Crystal record: HgSc4As4S (R3m)

This crystal was modelled from HgGa4As4S (R3m; itself a constructed crystal) by replacing Ga by Sc.

We optimised the atoms and lattice with plane-wave r2SCAN in our DFT code, keeping the symmetry. For comparison we relaxed it with the hybrid HSE06 (our DFT code) and PBEsol (our DFT code).

Computing times, on virtual CPUs of a shared Intel Xeon server
Method | k-points | One run
r2SCAN (our DFT code) | 7×7×7 | 4.3 min on 2 CPUs
PBEsol (our DFT code) | 7×7×7 | 3.2 min on 2 CPUs
r2SCAN+D3(BJ) (our DFT code) | 7×7×7 | 2.3 min on 2 CPUs
HSE06 (our DFT code) | 4×4×4 | 2.7 min on 4 CPUs
HISS (our DFT code) | 4×4×4 | 2.5 min on 4 CPUs
One run is the wall time to compute the 10-atom cell from scratch, at fixed geometry with those k-points, plus any analysis of its bands, orbitals and charges, which differs between methods. Semilocal runs correct the energies, forces and stresses of HSE06 (our DFT code) and HISS (our DFT code) for a coarse k-mesh, and a single run's time leaves them out.

Spin-orbit coupling is left out of the properties listed below, though the crystal holds Hg. The formation energy's elemental references include the S8 molecule. The HSE06 k-mesh is coarse, which can put its gap about 0.1 eV off.

The crystal is trigonal (R3m). Its primitive cell in POSCAR format:
HgSc4As4S
1.0
4.3029 0 0
-2.1514 -3.7264 0
0 2.4843 -17.3888
S Sc As Hg
1 4 4 1
Direct
0.6468 0.2936 0.9403
0.1993 0.3987 0.598
0.3978 0.7955 0.1933
0.6 0.2 0.8
0.7985 0.5971 0.3956
0.0487 0.0974 0.1462
0.2498 0.4996 0.7495
0.4483 0.8966 0.345
0.849 0.6981 0.5471
0.9996 0.9993 0.9989

Hg has 1 As at 2.56 and 3 S at 2.69 Å.

Property | Method and value
Band gap (eV) | r2SCAN gives 1.67, HSE06 gives 2.18, PBEsol gives 1.20
Formation energy (eV/atom) | r2SCAN gives −0.978, HSE06 gives −0.960, PBEsol gives −0.732
Volume per atom (Å³) | r2SCAN gives 27.88, HSE06 gives 27.98, PBEsol gives 27.16
Harmonic-mean electron mass (m_e) | r2SCAN gives 0.427, HSE06 gives 0.392, PBEsol gives 0.356
Harmonic-mean hole mass (m_e) | r2SCAN gives 2.64, HSE06 gives 2.43, PBEsol gives 2.32

In r2SCAN the gap is indirect; the valence edge is mainly As p and Sc d. In VASP, PBEsol gives a harmonic-mean hole mass of 1.89 m_e (while in our DFT code it gives 2.32 m_e).

At 0 K, r2SCAN finds no imaginary vibration at the zone centre.